Relaxed surfaces of Sr4As3 (Pbam)

Miller indices refer to the conventional cell with roughly a = 12.2 Å, b = 12.8 Å, c = 11.0 Å. A slab's termination, or an adsorbate's site, needn't be the most stable one. Unless it was free, the lattice is the bulk crystal's, which may come from another functional.

A (110) slab (48 As and 64 Sr atoms), relaxed in r2SCAN+rVV10 with the first 56 atoms held:
112
Lattice="10.9532 0 0 0 17.6248 0 0 0 32.9583" pbc="T T F"
As 0 8.108 12.3
Sr 3.528 13.428 12.497
Sr 7.425 13.428 12.497
Sr 5.477 16.969 12.505
As 5.477 7.873 12.58
Sr 0 4.944 13.05
Sr 0 11.53 13.096
Sr 3.02 2.388 13.286
Sr 7.933 2.388 13.286
As 2.564 10.965 14.649
As 8.389 10.965 14.649
As 5.477 14.585 14.582
As 0 1.629 14.749
Sr 5.477 10.239 14.691
Sr 2.019 7.962 14.776
Sr 8.934 7.962 14.776
As 0 14.294 14.803
Sr 2.019 16.774 14.776
Sr 8.934 16.774 14.776
As 2.564 4.959 14.903
As 8.389 4.959 14.903
Sr 5.477 5.684 14.861
As 5.477 1.338 14.97
Sr 3.02 13.535 16.266
Sr 7.933 13.535 16.266
Sr 0 4.393 16.456
Sr 0 10.979 16.502
As 5.477 8.05 16.972
Sr 5.477 16.579 17.047
Sr 3.528 2.495 17.054
Sr 7.425 2.495 17.054
As 0 7.815 17.252
As 2.564 16.503 17.769
As 8.389 16.503 17.769
Sr 0 0.728 17.874
Sr 3.02 6.317 17.939
Sr 7.933 6.317 17.939
As 5.477 12.69 18.037
Sr 3.528 10.076 18.228
Sr 7.425 10.076 18.228
Sr 0 14.924 18.259
As 5.477 4.507 18.698
As 1.273 3.343 19.177
As 9.68 3.343 19.177
As 1.273 12.155 19.177
As 9.68 12.155 19.177
As 5.477 2.178 19.656
Sr 0 9.387 20.095
Sr 3.528 14.234 20.126
Sr 7.425 14.234 20.126
As 5.477 11.62 20.317
Sr 3.02 0.368 20.415
Sr 7.933 0.368 20.415
Sr 0 5.958 20.48
As 2.564 7.808 20.585
As 8.389 7.808 20.585
Sr 0 2.358 7.835
Sr 3.488 11.502 8.622
Sr 7.465 11.502 8.622
As 0 17.229 8.618
As 5.477 17.283 8.622
Sr 5.477 7.562 8.845
As 2.592 8.529 8.815
As 8.361 8.529 8.815
Sr 2.882 15.777 9.063
Sr 8.071 15.777 9.063
Sr 0 10.032 9.344
As 5.477 4.444 9.393
Sr 0 6.64 9.428
Sr 3.629 1.786 9.582
Sr 7.324 1.786 9.582
As 5.477 13.735 9.789
As 1.256 3.809 10.324
As 9.697 3.809 10.324
As 1.262 12.69 10.335
As 9.691 12.69 10.335
As 5.477 11.406 10.96
Sr 0 1.061 11.399
Sr 3.458 5.772 11.404
Sr 7.495 5.772 11.404
Sr 0 15.267 11.622
As 5.477 3.37 11.672
Sr 3.034 9.579 11.704
Sr 7.919 9.579 11.704
As 2.556 17.073 11.832
As 8.398 17.073 11.832
Sr 3.507 4.301 21.212
Sr 7.446 4.301 21.212
As 0 16.607 21.158
Sr 5.477 7.75 21.452
As 5.477 16.216 21.733
Sr 0 13.486 21.776
Sr 0 2.22 22.039
Sr 2.969 10.8 22.111
Sr 7.984 10.8 22.111
Sr 5.477 1.539 23.035
As 0 9.899 23.184
As 2.597 1.717 23.303
As 8.357 1.717 23.303
Sr 2.339 16.355 23.478
Sr 8.614 16.355 23.478
As 5.477 5.002 23.561
Sr 2.111 7.758 23.607
Sr 8.842 7.758 23.607
As 5.477 9.833 23.632
Sr 5.477 13.079 23.633
As 2.425 13.424 23.61
As 8.528 13.424 23.61
As 0 5.322 23.681
Sr 2.665 4.106 24.853
Sr 8.288 4.106 24.853
Sr 0 12.182 25.004

A (122) slab (72 As and 96 Sr atoms), relaxed in r2SCAN+rVV10 with the first 56 atoms held:
168
Lattice="16.8163 0 0 -7.1343 25.6974 0 0 0 26.8192" pbc="T T F"
Sr -2.934 14.779 11.632
Sr 11.915 11.348 11.728
Sr -5.341 22.512 11.719
Sr 5.736 21.277 11.849
Sr 14.501 7.788 11.869
Sr 6.634 9.11 11.908
Sr 12.252 1.412 12.008
As -0.129 13.151 12.019
Sr -3.271 19.073 11.96
Sr 7.981 24.335 12.132
Sr 5.387 4.986 12.187
Sr 4.445 16.904 12.173
As -5.416 25.633 12.357
As 8.218 6.408 12.496
As 4.003 10.752 12.531
As 2.931 19.753 12.539
Sr -0.396 2.318 12.766
As 10.853 17.586 12.838
As 0.208 23.686 12.781
Sr 6.074 12.968 12.893
Sr -0.06 20.632 12.946
As 4.922 24.065 12.872
As 14.696 4.852 13.049
As 8.765 11.254 13.108
As 8.844 21.595 13.216
Sr 10.228 14.439 13.347
As 2.594 4.608 13.352
Sr 3.14 7.921 13.351
Sr 11.638 5.519 13.468
As 12.184 8.832 13.467
Sr -2.585 24.698 13.472
As -1.201 17.542 13.603
As 6.012 2.186 13.711
As 0.081 8.588 13.77
Sr 8.704 0.472 13.926
As 2.721 15.073 13.948
Sr 7.703 18.506 13.873
As 7.435 15.451 14.038
As -3.21 21.551 13.981
Sr -1.643 11.122 14.053
As 10.775 2.688 14.288
As 6.56 7.032 14.324
As 4.712 19.384 14.28
As 13.059 13.504 14.462
Sr 9.39 8.454 14.632
Sr 3.198 22.233 14.647
Sr -0.338 14.802 14.687
As 14.906 0.289 14.8
Sr 2.526 12.028 14.811
Sr 8.143 4.329 14.911
Sr 10.915 20.064 14.859
Sr 0.277 5.651 14.95
Sr 1.907 17.86 14.971
Sr 2.862 2.092 15.092
Sr -3.832 16.626 15.1
Sr -6.239 24.359 15.187
Sr 3.959 1.373 7.916
As -2.15 24.299 7.919
Sr 1.756 8.324 7.999
Sr -4.96 22.776 8.001
Sr 12.777 7.147 8.109
Sr -1.98 18.815 8.11
Sr 7.06 20.723 8.069
Sr 3.619 4.929 8.397
Sr -1.499 10.146 8.407
As 1.596 11.23 8.419
Sr 5.474 16.142 8.375
Sr 11.607 2.665 8.538
Sr 12.844 13.122 8.502
As 10.143 5.466 8.628
As 8.22 17.842 8.58
Sr 0.172 13.99 8.849
As 12.226 10.033 8.895
As -2.362 15.912 8.858
As 4.456 21.848 8.875
Sr 7.113 6.402 9.003
As -0.948 7.236 9.012
As 7.552 9.335 9.046
Sr 5.849 24.451 9.117
As 1.391 3.193 9.262
Sr 4.697 10.712 9.285
As 8.933 22.955 9.274
As 5.912 3.344 9.434
As 2.635 16.173 9.373
Sr 11.458 16.989 9.448
Sr 2.871 19.35 9.43
As -4.398 20.22 9.414
Sr 0.369 0.281 9.462
Sr 15.022 4.245 9.832
Sr 8.639 12.019 9.814
As 14.373 1.318 9.899
As 5.998 13.704 9.981
As -0.072 19.885 10.041
As 9.892 0.738 10.072
As 3.85 7.399 10.091
As -3.608 24.895 10.086
Sr -1.736 22.349 10.205
Sr 6.798 0.339 10.256
As 11.944 5.151 10.37
As 10.843 14.118 10.373
As 6.604 18.49 10.409
Sr 10.185 8.156 10.512
Sr 9.49 19.88 10.668
As -1.912 11.862 10.833
Sr 2.588 23.365 10.835
Sr 8.937 3.566 10.994
Sr 1.118 5.852 11.05
Sr 8.18 15.803 10.954
Sr 2.958 13.584 11.086
Sr 0.32 17.006 11.102
Sr 1.032 10.32 11.321
Sr 3.464 2.231 11.423
Sr 11.313 11.209 15.397
Sr 13.746 3.12 15.499
Sr 7.323 22.131 15.717
Sr 4.686 25.553 15.733
Sr 13.66 7.588 15.769
Sr 5.84 9.874 15.825
Sr -0.537 23.334 15.865
As -0.127 1.578 15.986
Sr 5.056 15.773 15.984
Sr -1.847 19.258 16.151
Sr 4.592 5.284 16.307
As 2.833 8.289 16.449
As 1.039 20.647 16.41
As -3.2 25.019 16.446
Sr 7.979 13.101 16.563
Sr 9.38 16.789 16.614
As 10.927 6.041 16.729
As 4.885 12.702 16.748
As 11.251 14.242 16.733
As 7.715 19.252 16.779
As 1.645 25.434 16.838
As 0.405 12.122 16.92
Sr 6.139 1.421 17.005
Sr -0.245 9.195 16.987
As 8.866 10.096 17.385
Sr -2.407 13.159 17.357
As -4.775 18.917 17.406
Sr 4.773 19.787 17.39
Sr -3.815 22.148 17.371
As 5.008 22.964 17.447
Sr 10.081 2.728 17.534
As -1.29 16.183 17.545
As 13.386 10.247 17.557
Sr 1.794 14.686 17.702
As 7.225 4.105 17.773
As -1.091 6.204 17.807
Sr 7.664 7.038 17.816
As 2.552 3.407 17.924
As 3.187 17.289 17.944
As 10.005 23.225 17.962
Sr 7.471 25.148 17.97
As 4.634 7.974 18.191
As -0.577 21.295 18.239
Sr 1.934 0.318 18.317
Sr 3.17 10.775 18.281
As 13.181 2.21 18.4
Sr -0.54 3.294 18.413
Sr 11.159 8.511 18.423
Sr 2.17 22.995 18.445
Sr 2 6.293 18.71
Sr 0.583 18.414 18.75
Sr 9.624 20.322 18.709
Sr 13.022 5.116 18.82
Sr -4.213 16.361 18.819
Sr 10.819 12.067 18.903
As 9.793 14.838 18.9

A (231) slab (96 As and 128 Sr atoms), relaxed in r2SCAN+rVV10 with the first 90 atoms held:
224
Lattice="20.7511 0 0 -4.4395 24.6576 0 0 0 28.4973" pbc="T T F"
Sr 3.142 1.749 11.835
As 9.425 15.259 11.909
Sr 6.558 17.162 11.899
Sr 2.066 24.186 11.863
Sr 12.768 3.654 11.972
Sr 3.13 8.501 11.976
Sr 6.519 13.288 12.007
As -0.042 8.89 12.096
Sr 10.506 9.01 12.079
Sr -0.992 15.162 12.091
Sr 9.003 4.874 12.185
Sr 3.044 15.365 12.16
As 0.517 21.422 12.202
As -2.594 17.693 12.285
Sr 15.463 19.124 12.307
As 16.528 9.227 12.389
Sr 9.483 19.522 12.492
Sr 15.397 0.684 12.684
As 8.352 10.978 12.787
Sr 9.418 1.082 12.87
As 6.723 2.512 12.892
Sr 1.085 4.84 13.016
Sr 15.877 15.331 12.991
As -0.827 23.441 12.974
Sr 5.121 5.043 13.086
Sr 14.375 11.195 13.097
As 4.171 11.316 13.081
Sr 18.362 6.917 13.17
Sr 0.999 11.705 13.2
Sr 12.113 16.552 13.205
Sr 18.322 3.043 13.277
As 15.456 4.946 13.268
Sr 0.987 18.457 13.341
Sr -2.376 20.677 13.313
Sr 3.965 21.06 13.389
As 0.405 1.716 13.582
Sr 10.615 12.846 13.636
Sr 6.41 8.772 13.675
Sr 7.426 22.613 13.674
As 15.45 21.762 13.839
As 10.675 22.288 13.754
As 12.441 1.109 13.863
As 6.734 19.62 13.875
As 18.066 13.299 14.018
As 13.453 13.849 14.155
As 5.646 15.046 14.342
As 1.033 15.597 14.48
As 11.097 3.129 14.635
As 12.365 9.275 14.623
As 8.424 6.607 14.744
As 3.648 7.134 14.658
Sr 11.673 6.282 14.824
Sr 12.689 20.124 14.823
As 2.383 2.522 14.916
Sr 8.484 16.05 14.861
Sr 15.134 7.836 15.108
Sr 5.216 1.195 15.22
Sr 0.724 8.219 15.184
Sr 18.112 10.439 15.156
As 3.643 23.949 15.229
Sr 6.986 12.344 15.293
Sr -2.651 17.191 15.297
Sr 0.737 21.978 15.328
As 14.928 17.58 15.417
Sr 4.724 17.7 15.4
Sr 13.978 23.852 15.412
As -0.825 5.454 15.523
Sr 3.222 13.564 15.506
Sr -2.737 24.055 15.481
As 16.815 1.726 15.605
Sr 14.121 3.156 15.628
As 10.747 17.917 15.71
Sr 8.141 3.554 15.813
Sr 9.616 9.374 16.005
As 2.571 19.668 16.108
Sr 3.636 9.772 16.191
As 0.942 11.202 16.213
As 18.582 7.474 16.295
Sr 16.055 13.531 16.337
Sr 10.096 24.022 16.312
Sr -0.66 13.733 16.407
Sr 8.593 19.885 16.418
As -1.611 20.006 16.402
Sr 10.771 0.584 16.526
Sr 12.58 15.607 16.491
Sr 15.968 20.395 16.521
Sr 17.033 4.709 16.634
Sr 12.54 11.733 16.598
As 9.674 13.636 16.589
Sr -0.355 2.489 16.662
Sr 3.467 1.97 8.083
Sr -2.265 13.391 8.107
Sr 9.672 20.952 8.089
As 12.597 21.878 8.064
As 7.709 23.168 8.072
As 15.439 13.826 8.247
As -1.366 16.361 8.21
As 9.182 9.123 8.325
As 18.421 10.335 8.37
Sr 1.335 15.384 8.538
Sr 15.215 23.426 8.462
Sr 4.685 24.607 8.496
Sr 12.666 4.453 8.618
Sr 12.156 8.538 8.601
Sr 7.854 15.313 8.583
As 14.828 6.758 8.696
Sr 14.4 19.657 8.731
Sr 10.925 24.392 8.731
Sr 4.577 6.397 8.842
Sr 4.796 17.732 8.788
As 5.78 0.131 8.936
As 6.336 12.774 8.919
As 3.194 8.952 8.968
Sr 9.006 6.333 9.053
Sr 15.455 10.846 9.102
As 1.382 0.408 9.21
Sr 0.467 10.394 9.172
As 7.91 18.422 9.23
Sr 16.674 16.364 9.428
Sr 10.878 17.441 9.549
Sr 17.598 7.805 9.621
Sr 0.729 6.787 9.743
Sr 6.552 9.631 9.712
As 10.473 14.575 9.744
As 4.979 14.831 9.656
Sr -1.207 22.862 9.733
Sr 9.662 11.698 9.768
Sr -1.297 18.852 9.815
As 14.293 2.233 9.871
As 9.867 2.747 9.853
Sr 2.593 21.114 9.939
Sr 6.808 2.927 9.953
Sr 3.585 11.955 10.006
As 1.855 18.035 10.024
As 16.887 21.024 9.959
Sr -0.379 2.548 10.135
Sr 16.309 4.357 10.191
Sr 6.815 21.121 10.246
As 2.834 4.376 10.299
Sr 12.038 0.361 10.411
As 0.74 13.142 10.443
Sr 13.321 13.827 10.414
As 12.614 10.775 10.605
As 16.427 13.516 10.571
As 13.808 17.144 10.566
As 19.221 5.153 10.882
As 18.124 0.511 10.975
As 11.408 6.301 10.985
As 6.661 6.652 10.979
As 4.8 23.068 11.182
Sr 12.773 22.168 11.321
As 9.562 22.573 11.338
Sr 18.458 11.335 11.423
As 3.794 18.615 11.538
As 12.506 19.099 11.529
Sr 14.139 7.523 11.564
Sr 16.425 23.73 11.818
Sr 2.674 5.165 16.68
Sr 4.96 21.373 16.933
As 6.592 9.797 16.969
As 15.305 10.28 16.96
Sr 0.641 17.561 17.074
As 9.537 6.323 17.16
Sr 6.326 6.728 17.177
As 14.298 5.828 17.315
As 5.415 3.727 17.522
As 12.438 22.244 17.519
As 7.691 22.595 17.512
As -0.122 23.742 17.616
As 5.291 11.752 17.931
As 2.672 15.379 17.927
As 6.485 18.121 17.892
Sr 11.5 3.877 18.086
Sr 5.778 15.068 18.084
As -2.392 15.753 18.054
As 16.264 24.52 18.199
Sr 12.284 7.774 18.251
Sr 2.79 24.538 18.306
Sr 3.166 1.69 18.363
Sr 16.73 1.311 18.544
As 2.212 7.872 18.538
As 17.244 10.86 18.473
Sr 15.514 16.941 18.491
As 13.672 1.491 18.644
As 9.245 2.005 18.626
Sr 16.506 7.782 18.558
Sr -0.355 10.044 18.682
Sr 9.437 17.197 18.729
Sr -0.445 6.034 18.764
As 14.12 14.065 18.842
As 8.626 14.321 18.753
Sr 12.547 19.265 18.785
Sr -2.382 22.108 18.754
Sr 8.221 11.454 18.949
Sr 1.501 21.09 18.876
Sr 2.425 12.532 19.069
As 1.405 3.83 19.288
As 11.189 10.474 19.267
Sr -2.12 18.501 19.325
Sr 3.644 18.049 19.395
Sr 10.093 22.563 19.445
As 15.905 19.944 19.53
As 17.758 4.107 19.562
As 12.763 16.122 19.579
Sr 14.303 11.163 19.71
Sr 14.522 22.499 19.655
Sr 8.174 4.503 19.766
Sr 4.699 9.239 19.767
As 4.271 22.138 19.802
Sr 11.245 13.583 19.914
Sr 6.943 20.358 19.896
Sr 6.432 24.442 19.879
Sr 14.414 4.288 20.001
Sr 3.884 5.469 20.035
Sr 17.764 13.512 19.959
As 0.678 18.561 20.127
As 9.917 19.772 20.172
As -0.287 12.534 20.288
As 3.66 15.069 20.251
Sr 20.072 2.268 20.414
As 11.39 5.728 20.425
As 6.502 7.017 20.434
Sr 9.427 7.943 20.408
Sr 0.613 15.505 20.391

A (221) slab (72 As and 96 Sr atoms), relaxed in r2SCAN+rVV10 with the first 74 atoms held:
168
Lattice="17.6248 0 0 8.387 23.6086 0 0 0 29.5352" pbc="T T F"
Sr 21.068 17.689 12.044
As 14.596 23.589 12.048
Sr 12.477 9.129 12.07
Sr 14.482 17.672 12.086
Sr 7.659 5.727 12.436
As 15.047 14.713 12.572
As 22.778 23.343 12.661
Sr 11.088 5.583 12.794
As 21.053 14.619 12.807
Sr 12.584 21.168 12.846
Sr 9.238 15.172 12.893
Sr 18.05 15.172 12.893
Sr 5.892 9.306 12.991
Sr 11.778 1.613 13.211
As 5.044 4.06 13.171
As 13.857 4.06 13.171
As 9.509 8.145 13.295
Sr 23.624 20.403 13.389
Sr 19.695 8.505 13.623
As 17.962 11.145 13.641
As 6.758 17.055 13.62
As 18.139 22.946 13.65
Sr 9.043 22.973 13.58
Sr 8.019 1.977 13.668
Sr 9.433 11.117 13.711
As 11.718 17.035 13.671
Sr 12.477 13.687 13.902
As 18.204 2.337 13.996
As 5.044 6.422 14.12
As 13.857 6.422 14.12
Sr 15.936 8.868 14.08
Sr 4.197 1.176 14.299
Sr 5.892 12.922 14.444
Sr 9.238 18.919 14.398
Sr 18.05 18.919 14.398
Sr 16.625 4.899 14.497
As 15.047 19.471 14.484
As 13.322 10.747 14.629
As 21.053 19.377 14.719
Sr 2.429 4.755 14.855
Sr 15.237 1.353 15.22
As 3.88 10.501 15.243
Sr 15.032 16.401 15.247
Sr 21.619 16.419 15.204
As 9.516 4.523 15.432
Sr 15.936 12.484 15.533
Sr 19.695 13.063 15.455
As 9.509 13.55 15.467
As 11.427 22.199 15.507
Sr 15.773 22.159 15.608
Sr 11.778 8.161 15.841
Sr 20.328 22.095 15.766
As 18.204 7.095 15.907
Sr 8.019 7.582 15.92
As 18.197 16.122 15.942
As 24.674 22.054 15.867
Sr 12.681 4.243 16.127
As 6.209 10.144 16.132
Sr 6.095 4.226 16.17
Sr 12.477 19.292 16.154
Sr 7.659 15.89 16.52
As 6.66 1.268 16.656
As 14.391 9.897 16.745
As 12.666 1.174 16.891
Sr 4.197 7.723 16.93
Sr 11.088 15.746 16.877
Sr 0.851 1.726 16.976
Sr 9.663 1.726 16.976
Sr 23.517 19.469 17.075
Sr 11.778 11.777 17.294
As 13.857 14.223 17.254
As 22.669 14.223 17.254
As 9.509 18.308 17.379
Sr 15.237 6.958 17.473
As 7.578 1.964 8.021
Sr 8.711 4.71 8.657
Sr 14.843 22.795 8.807
Sr 16.124 18.781 8.898
Sr 19.81 19.246 8.866
As 17.654 21.396 9.049
As 13.387 17.633 9.147
Sr 5.701 9.749 9.324
As 22.305 17.511 9.271
Sr 10.535 22.238 9.632
As 17.865 0.864 9.78
As 6.826 7.007 9.803
Sr 9.171 12.809 9.79
Sr 9.658 0.648 9.858
As 11.843 6.563 9.935
As 9.196 15.72 9.937
Sr 12.231 3.598 10.008
As 13.47 20.006 10.044
Sr 24.105 22.39 9.977
Sr 18.098 8.384 10.197
Sr 9.486 8.412 10.251
As 22.39 19.829 10.328
Sr 12.475 14.959 10.387
Sr 6.125 2.624 10.471
Sr 7.359 18.193 10.483
As 13.206 0.694 10.611
As 3.318 9.191 10.818
Sr 10.922 18.23 10.77
Sr 3.949 6.292 11.044
Sr 14.862 6.276 11.027
As 15.353 9.098 10.957
Sr 5.879 15.006 10.989
As 3.921 0.444 11.214
Sr 1.907 2.838 11.291
As 9.498 3.329 11.377
As 17.989 18.141 11.401
As 6.811 11.881 11.514
As 11.55 12.07 11.454
Sr 15.942 2.21 11.564
As 8.999 20.514 11.664
As 18.446 5.845 11.849
Sr 15.285 11.868 11.76
Sr 20.204 21.562 11.751
Sr 16.374 21.007 11.87
Sr 20.561 11.832 12.009
Sr 18.547 9.741 17.22
As 16.035 3.786 17.443
Sr 19.61 18.81 17.594
Sr 7.919 12.195 17.688
As 17.944 21.44 17.734
As 3.377 3.712 17.801
Sr 3.942 0.303 17.879
As 9.71 9.536 17.927
Sr 9.475 21.259 17.862
As 18.134 12.562 18.249
As 13.813 16.591 18.24
Sr 18.549 5.498 18.417
As 22.761 16.564 18.367
Sr 16.683 15.368 18.531
Sr 23.726 23.063 18.51
As 6.758 6.022 18.616
As 12.594 6.055 18.633
Sr 9.706 5.091 18.698
Sr 19.984 15.077 18.678
As 13.383 21.148 18.652
Sr 4.002 11.217 18.759
Sr 16.119 19.17 18.979
As 21.559 20.861 19.086
Sr 13.696 3.286 19.226
Sr 15.269 11.706 19.198
Sr 6.581 2.979 19.317
As 20.325 8.297 19.41
Sr 7.098 8.873 19.405
Sr 15.91 22.958 19.389
Sr 19.702 23.253 19.437
As 9.364 14.655 19.485
As 0.993 0.081 19.713
Sr 12.085 8.797 19.683
As 9.366 2.065 19.974
Sr 8.276 17.796 20.034
Sr 12.141 18.655 19.967
Sr 4.163 5.82 20.059
As 18.525 17.323 20.068
As 23.781 20.196 20.065
Sr 12.362 14.51 20.201
Sr 6.419 14.389 20.252
As 6.505 11.516 20.544
As 12.606 11.598 20.597
Sr 21.239 18.402 20.805
Sr 9.548 11.868 20.915
As 14.398 20.707 20.943
Sr 11.7 22.049 21.258
As 9.948 19.661 21.676
Sr 8.028 21.818 21.722

A (121) slab (72 As and 96 Sr atoms), relaxed in r2SCAN+rVV10 with the first 87 atoms held:
168
Lattice="16.3644 0 0 -1.7017 20.6812 0 0 0 31.3614" pbc="T T F"
As 5.369 5.415 11.924
Sr 9.373 17.379 11.914
Sr 3.354 0.441 12.003
As 13.925 2.906 12.048
Sr 2.475 6.731 12.155
As 12.093 18.948 12.295
Sr 8.454 6.141 12.436
Sr 0.579 3.2 12.58
As 11.603 11.074 12.721
Sr 6.558 2.61 12.86
As 11.472 6.435 12.968
Sr 5.679 8.9 13.012
As 3.665 3.926 13.091
Sr 14.323 12.643 13.101
As 6.956 11.783 13.195
Sr 0.785 15.514 13.194
Sr 10.496 13.831 13.433
Sr 0.925 9.526 13.457
Sr 13.484 8.797 13.559
Sr 3.938 12.23 13.608
As 4.005 15.495 13.62
As 4.144 20.298 13.596
As -0.245 6.726 13.77
Sr 10.385 2.649 14.093
Sr 6.168 17.694 14.225
As 1.19 0.504 14.283
Sr 9.304 9.96 14.297
Sr 14.728 18.249 14.255
As 8.588 20.14 14.289
Sr 14.335 0.922 14.366
As 0.852 12.553 14.435
Sr 13.82 4.929 14.475
As 13.104 15.24 14.634
As 8.661 15.95 14.645
Sr 10.923 17.976 14.939
Sr 5.442 5.642 15.098
As 7.704 7.668 15.391
As 3.26 8.378 15.403
As -0.852 11.065 15.602
Sr 2.544 18.689 15.561
Sr 3.731 2.015 15.67
As 7.777 3.478 15.747
Sr 7.061 13.658 15.739
As 0.512 2.433 15.753
Sr 1.636 5.369 15.781
Sr 10.196 5.924 15.811
Sr 7.682 0.288 15.944
As 0.245 16.892 16.267
As 12.22 3.32 16.44
As 12.36 8.123 16.417
Sr 12.427 11.388 16.429
Sr 2.88 14.821 16.477
Sr 5.868 9.787 16.603
Sr -0.925 14.092 16.58
Sr 15.579 8.104 16.842
As 9.409 11.835 16.842
Sr 2.041 10.975 16.935
As 12.7 19.692 16.945
Sr 10.685 14.717 17.024
As 4.892 17.183 17.069
Sr 11.508 0.327 17.176
As 4.762 12.544 17.315
Sr -0.579 20.418 17.457
Sr 7.91 17.477 17.601
As 4.271 4.67 17.742
Sr 13.889 16.887 17.881
As 4.141 0.031 17.989
Sr 14.712 2.496 18.033
Sr 6.992 6.239 18.122
As 10.996 18.203 18.112
As -0.376 5.379 18.216
Sr 9.818 9.11 18.215
Sr 9.958 3.121 18.478
Sr 3.165 7.426 18.454
Sr 6.153 2.392 18.58
Sr 12.971 5.825 18.629
As 13.038 9.09 18.641
As 13.177 13.894 18.617
As 8.788 0.322 18.791
Sr 1.351 16.926 19.113
Sr 15.202 11.29 19.246
Sr 1.972 3.556 19.318
Sr 7.397 11.845 19.276
As 1.256 13.735 19.31
As 8.521 14.781 19.304
Sr 5.302 15.199 19.387
As 9.885 6.149 19.456
As 2.964 17.748 8.058
Sr 5.393 19.507 8.267
Sr 1.596 20.404 8.369
Sr 8.753 15.858 8.601
Sr 4.722 15.391 8.674
As 7.004 13.489 8.826
Sr 15.525 3.395 9.112
Sr 1.014 8.658 9.118
Sr 7.447 3.78 9.317
As 8.555 6.799 9.417
Sr 0.689 16.261 9.394
As 8.237 18.93 9.43
Sr 5.516 7.425 9.495
As 5.669 1.234 9.701
As 1.371 1.58 9.719
As 1.042 5.706 9.671
Sr 3.467 3.686 9.81
Sr 13.047 12.233 9.993
Sr 5.48 11.412 10.166
As 10.664 14.661 10.537
Sr 11.561 4.502 10.634
Sr 9.039 11.957 10.612
As -1.096 14.183 10.596
As 6.504 17.512 10.609
Sr 10.961 8.484 10.701
As 7.9 8.898 10.79
As 15.148 9.867 10.9
Sr 1.067 12.165 10.87
Sr 14.861 6.653 11.061
As 3.21 9.634 11.05
Sr 14.45 20.271 11.147
As 9.338 2.698 11.287
As 3.324 14.446 11.348
Sr 11.829 0.424 11.385
Sr 3.463 17.849 11.41
Sr 13.175 16.176 11.512
Sr 6.513 20.525 11.612
As 0.318 18.225 11.689
Sr 6.62 14.651 11.919
As 5.749 8.921 19.519
Sr 4.762 19.316 19.717
As 1.251 9.502 19.799
Sr 3.706 11.485 19.981
Sr 11.433 12.06 20.049
Sr 12.911 20.032 20.286
As 12.408 1.892 20.387
Sr 11.363 15.993 20.529
As -1.351 17.765 20.479
As 0.4 1.372 20.583
As 8.163 4.611 20.553
Sr -0.176 6.98 20.838
Sr 0.943 20.005 20.85
As 8.206 16.671 20.868
Sr 8.886 19.84 20.91
Sr 14.812 14.668 21.069
As 4.858 1.492 21.39
As 9.25 10.516 21.444
Sr 7.933 7.746 21.456
As 3.219 17.468 21.636
Sr 14.827 3.466 21.654
As 2.3 5.494 21.742
Sr 11.098 4.442 21.841
Sr 12.199 8.916 21.791
As 13.46 6.165 21.925
Sr 7.89 1.735 22.003
As 5.477 13.307 21.988
Sr 3.632 8.284 22.129
As 13.868 11.782 22.108
Sr 2.602 14.603 22.101
Sr 5.367 4.956 22.314
Sr 0.641 11.257 22.288
Sr 8.951 13.557 22.273
As 12.21 13.725 22.558
Sr 2.416 2.718 22.888
Sr 5.993 16.814 22.894
As 6.73 19.654 22.957
As 3.647 11.825 23.059
Sr 6.49 10.504 23.313
Sr 3.869 19.955 23.583
As 6.037 7.612 23.705
As 5.312 2.263 23.784
